Relaxed structures from a DFT study of interstitial H in amorphous InGaZnO4 (cooled at 270 K/ps)

They can include metastable forms and reference structures, such as a clean host or a free molecule. Learned potentials proposed many of the starting structures, and made any amorphous part.

A periodic cell (24 Ga, 24 In, 96 O and 24 Zn atoms), relaxed in r2SCAN:
168
Lattice="13.0612 0 0 0 13.0612 0 0 0 13.0612" pbc="T T T"
In 2.2 12.233 0.022
Ga 1.285 2.6 0.233
O 2.204 4.282 0.182
Ga 6.42 3.974 0.45
O 9.53 6.122 0.42
O 10.668 13.057 0.376
In 7.561 7.076 0.501
O 10.73 10.105 0.485
O 12.581 1.871 0.587
O 3.559 10.834 0.65
Ga 11.752 11.586 0.643
O 8.495 8.935 0.83
In 11.502 6.166 1.087
O 5.734 8.437 1.139
O 7.747 12.153 1.209
O 8.008 3.902 1.531
In 6.925 10.227 1.616
O 5.178 4.047 1.753
O 11.886 8.011 1.802
In 5.7 0.042 1.923
Ga 11.513 1.019 1.905
O 1.701 2.703 2.125
O 2.163 12.674 2.063
In 3.155 4.426 2.195
O 11.405 4.434 2.167
In 10.048 9.13 2.256
O 12.093 12.282 2.377
Zn 8.613 0.021 2.618
O 4.347 1.465 2.591
O 9.821 1.588 2.569
Zn 9.665 3.61 2.608
O 6.937 6.657 2.559
O 3.397 8.403 2.571
In 3.376 10.505 2.717
O 5.391 11.194 2.664
Ga 2.58 1.246 2.794
O 1.402 5.433 2.8
Ga 5.134 7.601 2.752
O 1.15 10.149 2.753
Zn 6.705 4.793 2.91
Ga 12.948 8.883 3.019
In 0.082 3.807 3.136
O 8.239 10.026 3.307
O 4.227 6.09 3.419
O 6.951 0.743 3.475
O 12.3 1.825 3.496
In 0.819 12.028 3.547
O 11.463 9.748 3.832
In 2.297 7.06 3.899
O 9.563 7.74 3.852
Zn 7.71 7.994 3.877
Zn 4.946 2.542 4.106
O 5.878 8.548 4.182
O 3.333 3.642 4.34
O 0.403 7.742 4.316
O 9.423 12.517 4.348
O 1.724 0.849 4.394
Zn 11.082 11.562 4.487
O 9.69 3.643 4.638
O 6.267 4.019 4.612
O 2.936 11.401 4.626
In 9.822 1.484 4.763
Ga 13.057 1.5 5.245
Ga 10.442 8.665 5.172
In 8.116 10.889 5.216
O 12.658 12.529 5.2
Ga 6.582 0.626 5.281
O 0.094 3.574 5.268
In 4.644 5.271 5.372
O 4.836 1.159 5.52
Zn 7.96 3.742 5.592
O 2.753 8.5 5.726
O 2.522 5.898 5.755
O 8 1.711 5.912
Zn 11.243 3.827 5.949
O 10.013 10.332 5.899
In 3.035 0.208 6.012
Ga 5.704 8.628 6.013
In 2.088 3.807 6.093
Zn 12.978 8.085 6.108
Ga 3.048 10.244 6.082
O 11.334 1.733 6.208
O 11.178 7.433 6.227
O 6.819 12.118 6.202
O 7.509 9.066 6.341
O 5.444 6.881 6.508
O 1.536 1.66 6.731
O 4.773 10.071 6.72
Zn 0.044 11.709 6.889
O 1.982 11.494 7.048
O 4.158 4.098 7.103
Ga 2.515 7.224 7.057
O 12.436 9.87 7.138
O 7.74 4.479 7.333
O 10.715 4.667 7.588
O 0.81 7.438 7.68
Zn 10.625 10.847 7.734
Zn 5.645 11.532 7.676
Zn 5.987 3.904 7.848
Zn 7.973 1.362 7.89
Zn 10.813 6.67 7.905
O 4.041 12.849 7.984
O 1.42 4.123 8.133
Ga 8.121 8.708 8.082
O 6.232 2.031 8.242
O 11.865 12.355 8.229
In 10.975 1.224 8.327
O 9.185 13.005 8.325
O 3.506 6.793 8.535
Zn 5.522 6.777 8.469
O 9.066 7.213 8.487
Ga 1.271 2.148 8.55
Ga 9.11 4.36 8.558
In 0.453 9.217 8.749
O 9.114 10.127 8.676
Ga 4.674 1.35 8.776
O 12.53 2.551 8.754
Zn 12.53 4.479 8.755
O 9.323 2.527 8.929
O 6.489 8.398 9.001
O 2.543 9.474 9.023
In 3.271 4.667 9.089
In 2.449 11.645 9.153
O 3.188 2.451 9.299
O 5.43 5.029 9.425
O 1.395 0.513 9.524
O 11.82 6.086 9.52
O 6.289 11.522 9.485
In 8.343 11.758 9.755
O 0.537 10.991 10.096
Zn 12.701 12.722 10.058
O 8.623 5.008 10.24
In 2.823 7.757 10.321
Zn 9.004 6.918 10.417
O 4.988 0.904 10.551
O 2.157 5.732 10.631
O 11.374 0.923 10.7
O 0.053 8.472 10.659
Zn 9.353 1.863 10.773
Zn 6.752 4.818 10.784
Ga 6.275 8.707 10.819
Zn 2.866 1.161 10.85
Ga 11.98 7.087 11.021
O 3.125 12.003 11.108
O 8.04 0.507 11.242
O 4.701 7.815 11.25
In 5.188 11.879 11.279
O 10.413 7.948 11.393
O 7.834 8.05 11.543
O 9.012 10.945 11.537
O 0.356 3.282 11.645
Ga 0.769 9.896 11.63
Ga 6.402 1.306 11.704
Ga 11.863 2.232 11.945
Ga 1.12 5.006 11.942
O 6.686 3.051 11.95
O 2.243 8.883 12.043
O 5.885 10.111 12.011
O 10.181 2.983 12.09
Ga 9.452 9.31 12.229
O 12.712 6.076 12.413
O 2.267 1.2 12.635
O 6.622 5.549 12.585
O 0.316 11.237 12.83
Zn 8.955 12.465 12.753
O 5.585 0.19 12.919
Zn 9.256 4.364 12.895
In 4.154 9.038 12.927

A periodic cell (24 Ga, 1 H, 24 In, 96 O and 24 Zn atoms, charge +1), relaxed in r2SCAN:
169
Lattice="13.0612 0 0 0 13.0612 0 0 0 13.0612" pbc="T T T"
In 2.145 12.196 0.031
Ga 1.278 2.589 0.222
O 2.189 4.261 0.152
O 10.678 0.021 0.312
O 9.545 6.045 0.28
O 12.561 1.9 0.546
Ga 6.543 3.948 0.528
In 7.594 7.033 0.535
O 10.698 10.129 0.537
O 3.565 10.853 0.635
Ga 11.737 11.597 0.628
O 8.515 8.892 0.867
In 11.465 6.15 1.082
O 5.768 8.42 1.123
O 7.72 12.165 1.216
In 6.92 10.219 1.593
O 5.177 4.036 1.744
O 7.902 3.878 1.784
O 11.824 8.002 1.813
In 5.68 0.038 1.93
Ga 11.499 1.038 1.869
O 1.694 2.695 2.111
O 2.126 12.668 2.067
In 3.18 4.403 2.153
O 11.402 4.451 2.191
In 10.032 9.153 2.327
O 12.083 12.302 2.351
O 9.811 1.591 2.537
Zn 9.645 3.64 2.511
O 3.419 8.407 2.476
Zn 8.587 0.045 2.622
O 4.322 1.443 2.616
O 6.97 6.681 2.606
Ga 5.169 7.609 2.739
O 1.135 10.133 2.725
In 3.369 10.51 2.705
O 5.385 11.183 2.654
Ga 2.552 1.238 2.797
O 1.442 5.416 2.754
Zn 6.655 4.813 2.986
Ga 12.932 8.867 3.004
In 0.092 3.826 3.107
O 8.226 10.064 3.299
O 4.26 6.108 3.404
O 6.929 0.739 3.488
O 12.276 1.85 3.46
In 0.803 12.006 3.55
In 2.329 7.055 3.82
Zn 7.71 8.018 3.934
O 11.492 9.769 3.878
O 9.567 7.828 3.977
Zn 4.943 2.55 4.099
O 0.417 7.661 4.226
O 5.861 8.585 4.176
O 3.339 3.662 4.333
O 1.697 0.883 4.417
O 9.411 12.548 4.355
Zn 11.068 11.598 4.463
O 9.69 3.667 4.635
O 2.899 11.431 4.588
In 9.816 1.527 4.728
O 6.234 4.029 4.699
Ga 13.02 1.515 5.186
O 0.089 3.583 5.246
In 8.098 10.908 5.198
O 12.642 12.561 5.181
Ga 6.58 0.643 5.293
Ga 10.516 8.732 5.275
In 4.635 5.29 5.371
O 4.841 1.186 5.543
Zn 7.971 3.763 5.595
O 2.567 5.948 5.715
O 2.739 8.557 5.675
O 8.005 1.725 5.926
Zn 11.231 3.862 5.91
In 3.032 0.249 6.006
In 2.075 3.85 6.048
Zn 0.026 7.964 6.038
Ga 5.654 8.684 5.995
O 10.011 10.407 5.958
Ga 3.003 10.3 6.06
O 11.335 1.757 6.205
O 6.841 12.148 6.241
O 11.242 7.422 6.25
O 7.461 9.107 6.335
O 5.351 6.947 6.522
O 4.73 10.13 6.709
O 1.613 1.78 6.761
Zn 13.055 11.621 6.828
O 12.678 9.749 6.92
Ga 2.663 7.295 7.016
O 1.972 11.569 7.024
O 4.093 4.114 7.141
O 7.719 4.482 7.358
O 10.691 4.641 7.6
O 0.909 7.289 7.647
Zn 10.274 11.259 7.725
Zn 5.607 11.581 7.678
Zn 5.957 3.889 7.832
Zn 7.971 1.339 7.878
H 1.106 5.652 7.865
Zn 10.759 6.665 7.885
O 1.276 4.669 7.995
O 4.002 12.895 7.996
Ga 8.061 8.757 8.071
O 11.851 12.367 8.162
In 11.023 1.271 8.316
O 6.224 2.029 8.287
O 9.013 7.244 8.435
O 9.194 12.963 8.365
Zn 5.537 6.795 8.482
Ga 1.298 1.934 8.58
Ga 9.086 4.331 8.563
O 3.535 6.818 8.558
O 12.66 2.581 8.715
In 0.423 9.122 8.667
O 9.007 10.177 8.707
Ga 4.633 1.38 8.784
Zn 12.391 4.446 8.832
O 9.333 2.501 8.925
O 6.467 8.415 9.041
O 2.517 9.432 8.954
In 3.269 4.708 9.1
In 2.437 11.575 9.131
O 3.038 2.504 9.267
O 5.438 5.024 9.42
O 6.188 11.594 9.514
O 1.371 0.391 9.564
O 11.707 6.071 9.551
In 8.225 11.756 9.839
O 0.479 10.901 10.024
Zn 12.636 12.597 10.042
O 8.627 5.053 10.268
Zn 8.975 7.063 10.345
In 2.807 7.771 10.33
O 11.397 0.908 10.609
O 4.886 0.986 10.576
O 2.146 5.732 10.62
O 0.123 8.38 10.601
Zn 9.362 1.761 10.773
Zn 6.663 4.813 10.845
Zn 2.847 1.109 10.878
Ga 6.251 8.698 10.87
Ga 11.963 7.093 11.03
O 3.078 11.967 11.098
O 7.987 0.492 11.234
O 4.675 7.806 11.288
In 5.123 11.874 11.34
O 10.424 8.02 11.358
O 0.382 3.261 11.574
O 7.824 8.047 11.569
Ga 0.743 9.864 11.579
O 8.983 10.943 11.581
Ga 6.352 1.333 11.702
Ga 11.899 2.218 11.877
O 10.246 3.012 11.917
Ga 1.107 4.989 11.924
O 6.731 3.052 11.978
O 2.233 8.908 12.039
O 5.875 10.114 12.043
Zn 9.452 4.68 12.069
Ga 9.453 9.321 12.283
O 12.681 6.046 12.398
O 2.221 1.16 12.643
O 6.639 5.525 12.627
O 0.27 11.22 12.764
Zn 8.939 12.465 12.787
O 5.557 0.206 12.917
In 4.126 9.008 12.984

A periodic cell (24 Ga, 1 H, 24 In, 96 O and 24 Zn atoms, charge +1), relaxed in HSE06:
169
Lattice="13.0612 0 0 0 13.0612 0 0 0 13.0612" pbc="T T T"
In 2.136 12.202 0.034
Ga 1.274 2.593 0.223
O 2.174 4.269 0.164
O 9.543 6.034 0.284
O 10.676 13.059 0.323
O 12.557 1.898 0.538
Ga 6.539 3.955 0.535
In 7.597 7.035 0.532
O 10.691 10.117 0.552
Ga 11.739 11.58 0.637
O 3.501 10.825 0.652
O 8.503 8.889 0.88
In 11.459 6.148 1.067
O 5.737 8.461 1.133
O 7.717 12.137 1.234
O 5.156 4.047 1.726
In 6.919 10.212 1.661
O 7.887 3.879 1.796
O 11.815 7.981 1.83
In 5.664 0.032 1.926
Ga 11.498 1.03 1.858
O 1.697 2.703 2.109
O 2.1 12.688 2.06
In 3.174 4.407 2.155
O 11.409 4.468 2.195
In 10.03 9.129 2.327
O 12.082 12.298 2.354
O 9.819 1.585 2.549
Zn 9.644 3.639 2.517
O 3.404 8.403 2.547
Zn 8.578 0.048 2.625
O 4.314 1.434 2.616
O 6.95 6.691 2.581
O 5.354 11.187 2.633
Ga 5.153 7.622 2.743
O 1.114 10.136 2.728
In 3.35 10.49 2.71
Ga 2.544 1.243 2.798
O 1.45 5.409 2.771
Zn 6.619 4.822 2.976
Ga 12.925 8.86 3.009
In 0.093 3.832 3.1
O 8.238 10.055 3.321
O 12.295 1.856 3.425
O 4.264 6.106 3.409
O 6.913 0.724 3.475
In 0.807 12.005 3.54
In 2.324 7.043 3.835
Zn 7.709 7.988 3.928
O 11.476 9.759 3.869
O 9.564 7.82 3.977
Zn 4.924 2.543 4.111
O 0.429 7.678 4.238
O 5.873 8.582 4.175
O 3.335 3.668 4.338
O 1.697 0.882 4.424
Zn 11.072 11.6 4.434
O 9.411 12.548 4.359
O 9.681 3.65 4.64
O 2.888 11.423 4.581
In 9.796 1.521 4.731
O 6.222 4.041 4.697
Ga 13.006 1.51 5.141
O 0.096 3.565 5.232
In 8.118 10.898 5.21
O 12.651 12.554 5.165
Ga 6.577 0.624 5.278
Ga 10.51 8.732 5.266
In 4.628 5.293 5.37
O 4.838 1.157 5.531
Zn 7.955 3.756 5.592
O 2.567 5.947 5.718
O 2.728 8.563 5.704
O 7.992 1.711 5.916
Zn 11.228 3.852 5.903
In 3.03 0.255 6.013
In 2.077 3.849 6.042
Ga 5.662 8.687 5.991
O 10.019 10.405 5.957
Zn 0.029 7.985 6.053
Ga 3.01 10.304 6.057
O 11.333 1.746 6.18
O 6.849 12.134 6.218
O 11.245 7.448 6.257
O 7.465 9.107 6.342
O 5.351 6.95 6.508
O 4.736 10.131 6.697
O 1.669 1.801 6.769
Zn 0.008 11.628 6.824
Ga 2.659 7.29 7.02
O 12.7 9.761 6.955
O 1.993 11.577 7.03
O 4.095 4.132 7.138
O 7.725 4.463 7.363
O 10.694 4.641 7.596
O 0.915 7.295 7.66
Zn 10.28 11.262 7.729
Zn 5.613 11.587 7.665
Zn 5.957 3.88 7.842
Zn 7.979 1.343 7.874
H 1.118 5.656 7.865
Zn 10.752 6.666 7.88
O 1.285 4.678 7.988
O 4.007 12.898 8.004
Ga 8.063 8.763 8.075
O 11.857 12.384 8.152
In 11.041 1.278 8.302
O 6.221 2.02 8.285
O 9.017 7.259 8.443
O 9.204 12.97 8.384
Zn 5.535 6.792 8.464
Ga 1.321 1.94 8.573
Ga 9.092 4.323 8.562
O 3.535 6.817 8.557
O 12.678 2.578 8.693
In 0.455 9.125 8.68
O 9 10.188 8.703
Ga 4.638 1.376 8.797
Zn 12.399 4.451 8.818
O 9.357 2.497 8.911
O 6.472 8.406 9.04
O 2.53 9.437 8.989
In 3.275 4.712 9.094
In 2.441 11.579 9.139
O 3.054 2.515 9.275
O 5.434 5.024 9.419
O 6.213 11.642 9.499
O 1.392 0.4 9.556
O 11.707 6.073 9.554
In 8.239 11.758 9.843
O 0.504 10.915 10.025
Zn 12.654 12.612 10.023
O 8.622 5.048 10.26
Zn 8.97 7.064 10.349
In 2.832 7.758 10.333
O 11.416 0.925 10.604
O 4.898 0.997 10.588
O 2.158 5.728 10.62
O 0.081 8.416 10.602
Zn 9.395 1.739 10.76
Zn 2.853 1.112 10.884
Zn 6.651 4.804 10.852
Ga 6.243 8.678 10.861
Ga 11.958 7.102 11.026
O 3.09 11.976 11.1
O 7.999 0.497 11.246
O 4.679 7.781 11.298
In 5.133 11.897 11.303
O 10.411 8.005 11.382
O 0.378 3.28 11.585
O 7.812 8.049 11.577
Ga 0.756 9.869 11.573
O 8.98 10.933 11.579
Ga 6.368 1.329 11.715
Ga 11.903 2.233 11.875
O 10.249 3.011 11.912
Ga 1.112 5.001 11.928
O 6.709 3.051 11.995
O 2.237 8.894 12.018
O 5.818 10.114 11.97
Zn 9.439 4.672 12.062
Ga 9.448 9.318 12.295
O 12.684 6.061 12.396
O 2.205 1.159 12.64
O 6.658 5.524 12.631
O 0.272 11.214 12.765
Zn 8.93 12.442 12.8
O 5.578 0.185 12.914
In 4.136 9.042 12.944

A periodic cell (24 Ga, 1 H, 24 In, 96 O and 24 Zn atoms, charge +1), relaxed in r2SCAN:
169
Lattice="13.0612 0 0 0 13.0612 0 0 0 13.0612" pbc="T T T"
In 2.186 12.236 0.011
Ga 1.289 2.616 0.245
O 2.206 4.284 0.151
O 9.55 6.063 0.305
O 10.678 0.039 0.413
Ga 6.565 3.95 0.529
In 7.61 7.074 0.519
O 10.772 10.134 0.534
O 12.57 1.934 0.587
O 3.607 10.885 0.618
Ga 11.77 11.635 0.656
O 8.553 8.929 0.848
In 11.478 6.124 1.067
O 5.832 8.461 1.116
O 7.77 12.192 1.245
In 6.975 10.251 1.637
O 5.18 4.079 1.724
O 7.905 3.838 1.807
In 5.709 0.079 1.936
Ga 11.567 1.093 1.927
O 11.855 7.956 1.852
O 1.695 2.727 2.136
In 3.183 4.423 2.138
O 2.15 12.663 2.051
O 11.422 4.465 2.235
In 10.076 9.12 2.287
O 3.48 8.42 2.403
O 12.146 12.364 2.401
Zn 9.653 3.679 2.55
Zn 8.641 0.105 2.628
O 4.32 1.464 2.629
O 9.917 1.631 2.629
O 6.991 6.678 2.596
O 1.48 5.497 2.716
Ga 5.219 7.61 2.72
In 3.432 10.523 2.682
O 5.431 11.219 2.671
Ga 2.544 1.245 2.785
O 1.177 10.064 2.751
Zn 6.653 4.808 2.986
Ga 12.96 8.809 3.056
In 0.123 3.973 3.226
O 8.291 10.032 3.319
O 4.281 6.128 3.419
O 6.964 0.773 3.486
In 0.864 11.937 3.55
O 12.411 2.007 3.654
In 2.391 7.129 3.8
O 11.51 9.765 3.847
O 9.599 7.746 3.946
Zn 7.734 8.012 3.942
Zn 4.876 2.571 4.137
O 5.884 8.605 4.153
O 0.476 7.665 4.314
O 1.722 0.766 4.394
O 3.243 3.661 4.351
Zn 11.047 11.59 4.42
O 9.421 12.577 4.378
O 2.943 11.394 4.587
O 9.633 3.697 4.658
O 6.19 4.024 4.687
In 9.805 1.561 4.802
Ga 10.513 8.72 5.183
In 8.107 10.915 5.209
O 12.651 12.447 5.204
Ga 6.578 0.663 5.284
Ga 13.036 1.295 5.282
O 12.987 4.573 5.346
In 4.616 5.308 5.387
O 4.825 1.176 5.536
Zn 7.912 3.778 5.615
O 2.948 8.504 5.633
O 2.521 5.961 5.709
Zn 12.995 6.597 5.82
O 7.988 1.743 5.95
Zn 11.176 3.957 5.892
O 10.02 10.376 5.92
In 3.028 0.223 5.991
Ga 5.633 8.67 5.973
Ga 3.045 10.258 6.048
In 2.005 3.912 6.077
O 11.383 1.831 6.207
O 6.835 12.16 6.216
O 11.388 7.654 6.343
O 7.455 9.106 6.306
O 5.443 6.919 6.498
O 1.374 1.773 6.634
O 4.759 10.135 6.722
H 11.956 9.095 6.915
Zn 13.034 11.651 6.933
Ga 2.571 7.305 7.004
O 1.903 11.455 6.995
O 4.111 4.128 7.108
O 7.689 4.5 7.376
O 12.187 9.904 7.45
O 0.803 7.345 7.474
O 10.652 4.737 7.597
Zn 5.631 11.582 7.67
Zn 5.934 3.874 7.847
Zn 10.336 11.18 7.766
Zn 7.946 1.339 7.907
Zn 10.739 6.731 7.896
O 3.958 12.866 7.953
O 1.372 4.164 8.109
Ga 8.019 8.778 8.054
O 11.828 12.453 8.172
In 10.971 1.315 8.341
O 6.193 2.003 8.25
Zn 5.515 6.775 8.45
O 8.999 7.284 8.422
O 9.191 12.984 8.363
Ga 1.212 2.19 8.523
O 3.496 6.813 8.516
Ga 9.072 4.363 8.566
Zn 12.502 4.552 8.742
In 0.47 8.995 8.703
O 8.96 10.199 8.691
Ga 4.623 1.343 8.79
O 12.493 2.634 8.823
O 9.279 2.535 8.947
O 2.515 9.412 8.93
O 6.436 8.407 9.022
In 3.235 4.689 9.067
In 2.39 11.611 9.103
O 3.118 2.458 9.254
O 1.335 0.513 9.431
O 5.409 5.031 9.423
O 11.803 6.173 9.489
O 6.198 11.627 9.495
In 8.233 11.789 9.842
O 0.498 10.946 10
Zn 12.67 12.684 10.021
O 8.619 5.092 10.269
Zn 8.956 7.092 10.335
In 2.863 7.76 10.338
O 4.915 0.943 10.577
O 2.136 5.75 10.608
O 11.373 0.898 10.695
O 0.118 8.426 10.668
Zn 2.761 1.166 10.81
Zn 9.37 1.798 10.801
Zn 6.637 4.825 10.839
Ga 6.244 8.699 10.847
Ga 11.97 7.113 11.033
O 3.044 12.017 11.057
O 8.007 0.51 11.256
O 4.706 7.761 11.319
In 5.097 11.899 11.314
O 10.418 8.019 11.355
O 0.393 3.267 11.609
O 7.823 8.082 11.56
Ga 0.778 9.93 11.567
O 9.028 10.979 11.578
Ga 6.356 1.331 11.706
Ga 11.898 2.248 11.896
Ga 1.118 4.999 11.918
O 10.245 3.05 11.957
O 6.716 3.058 11.975
O 2.289 8.976 11.991
O 5.84 10.126 11.978
Zn 9.409 4.707 12.077
Ga 9.493 9.357 12.269
O 12.676 6.04 12.384
O 2.228 1.198 12.618
O 6.722 5.519 12.623
O 0.301 11.264 12.781
Zn 8.967 12.498 12.79
O 5.576 0.201 12.931
In 4.158 9.023 12.987

A periodic cell (24 Ga, 1 H, 24 In, 96 O and 24 Zn atoms, charge +1), relaxed in HSE06:
169
Lattice="13.0612 0 0 0 13.0612 0 0 0 13.0612" pbc="T T T"
In 2.176 12.24 0.007
Ga 1.285 2.619 0.244
O 2.197 4.289 0.156
O 9.549 6.059 0.308
O 10.68 0.025 0.422
Ga 6.561 3.953 0.537
In 7.611 7.075 0.518
O 12.566 1.938 0.594
O 10.759 10.135 0.553
O 3.544 10.856 0.627
Ga 11.773 11.626 0.661
O 8.546 8.925 0.864
In 11.469 6.13 1.06
O 5.807 8.493 1.12
O 7.77 12.17 1.259
O 5.164 4.092 1.712
In 6.976 10.245 1.683
O 7.894 3.846 1.816
In 5.701 0.072 1.929
Ga 11.569 1.086 1.923
O 11.845 7.951 1.859
O 2.135 12.68 2.037
O 1.706 2.73 2.129
In 3.179 4.419 2.133
O 11.429 4.487 2.238
In 10.073 9.109 2.293
O 12.151 12.365 2.401
O 3.468 8.418 2.457
Zn 8.639 0.104 2.635
O 4.324 1.459 2.622
O 9.931 1.627 2.643
Zn 9.654 3.679 2.559
O 6.979 6.694 2.579
O 5.402 11.22 2.637
O 1.496 5.482 2.73
Ga 5.208 7.626 2.724
In 3.416 10.507 2.682
Ga 2.549 1.248 2.78
O 1.162 10.075 2.762
Zn 6.625 4.822 2.977
Ga 12.956 8.81 3.052
In 0.122 3.981 3.224
O 8.297 10.029 3.338
O 4.29 6.131 3.429
O 6.954 0.754 3.473
In 0.872 11.949 3.538
O 12.44 2.016 3.65
In 2.394 7.114 3.809
O 11.502 9.759 3.842
Zn 7.736 7.995 3.94
O 9.602 7.753 3.956
Zn 4.864 2.568 4.146
O 5.894 8.607 4.155
O 0.482 7.656 4.29
O 1.74 0.756 4.391
O 3.24 3.664 4.36
Zn 11.061 11.593 4.413
O 9.431 12.578 4.384
O 2.947 11.386 4.581
O 9.631 3.682 4.666
O 6.184 4.036 4.685
In 9.803 1.555 4.806
Ga 10.521 8.723 5.186
In 8.132 10.907 5.221
O 12.67 12.446 5.195
Ga 6.58 0.645 5.268
Ga 13.045 1.296 5.272
O 12.992 4.574 5.339
In 4.614 5.311 5.388
O 4.828 1.151 5.521
Zn 7.903 3.769 5.613
O 2.525 5.964 5.711
O 2.922 8.508 5.651
Zn 12.999 6.617 5.814
O 7.985 1.726 5.937
Zn 11.18 3.953 5.891
O 10.035 10.379 5.925
In 3.034 0.215 5.983
Ga 5.647 8.673 5.972
Ga 3.051 10.257 6.043
In 2.006 3.924 6.072
O 11.381 1.82 6.193
O 6.843 12.144 6.191
O 7.464 9.107 6.315
O 11.392 7.668 6.351
O 5.435 6.926 6.49
O 1.381 1.78 6.613
O 4.762 10.129 6.715
H 11.967 9.106 6.929
Zn 13.043 11.651 6.928
Ga 2.569 7.303 7.008
O 1.917 11.452 6.999
O 4.115 4.147 7.105
O 7.693 4.48 7.381
O 0.806 7.349 7.481
O 12.208 9.905 7.464
O 10.653 4.739 7.599
Zn 5.635 11.585 7.655
Zn 10.343 11.181 7.778
Zn 7.955 1.348 7.903
Zn 5.932 3.867 7.86
Zn 10.74 6.731 7.9
O 3.957 12.87 7.946
O 1.386 4.158 8.098
Ga 8.024 8.781 8.061
O 6.19 1.994 8.247
O 11.832 12.464 8.164
In 10.982 1.318 8.329
Zn 5.505 6.773 8.439
O 9.01 7.3 8.436
O 9.197 12.995 8.389
Ga 1.224 2.188 8.5
O 3.488 6.81 8.519
Ga 9.077 4.359 8.567
Zn 12.505 4.548 8.746
In 0.485 8.992 8.708
O 8.951 10.213 8.688
Ga 4.624 1.337 8.792
O 12.507 2.626 8.796
O 9.301 2.534 8.938
O 6.443 8.396 9.025
O 2.512 9.409 8.958
In 3.235 4.688 9.06
In 2.389 11.609 9.104
O 3.127 2.461 9.243
O 1.352 0.518 9.412
O 5.399 5.03 9.426
O 11.801 6.168 9.503
O 6.215 11.671 9.479
In 8.239 11.793 9.847
O 0.515 10.96 10.003
Zn 12.684 12.701 10.006
O 8.613 5.087 10.265
Zn 8.952 7.093 10.345
In 2.873 7.745 10.342
O 4.918 0.952 10.58
O 2.14 5.744 10.608
O 11.39 0.915 10.697
O 0.08 8.458 10.659
Zn 2.761 1.167 10.802
Zn 9.396 1.78 10.79
Zn 6.623 4.814 10.848
Ga 6.236 8.68 10.844
Ga 11.965 7.123 11.035
O 3.051 12.017 11.052
O 8.012 0.514 11.265
O 4.702 7.747 11.324
In 5.1 11.915 11.279
O 10.408 8.013 11.378
O 0.374 3.288 11.63
O 7.81 8.081 11.572
Ga 0.787 9.933 11.559
O 9.02 10.97 11.576
Ga 6.362 1.325 11.713
Ga 11.891 2.257 11.911
Ga 1.117 5.011 11.926
O 5.787 10.126 11.915
O 10.235 3.044 11.965
O 6.686 3.054 11.992
O 2.282 8.954 11.977
Zn 9.392 4.699 12.077
Ga 9.49 9.358 12.284
O 12.68 6.062 12.391
O 2.201 1.193 12.602
O 6.741 5.515 12.63
O 0.302 11.257 12.781
Zn 8.962 12.48 12.801
O 5.59 0.179 12.924
In 4.16 9.048 12.953
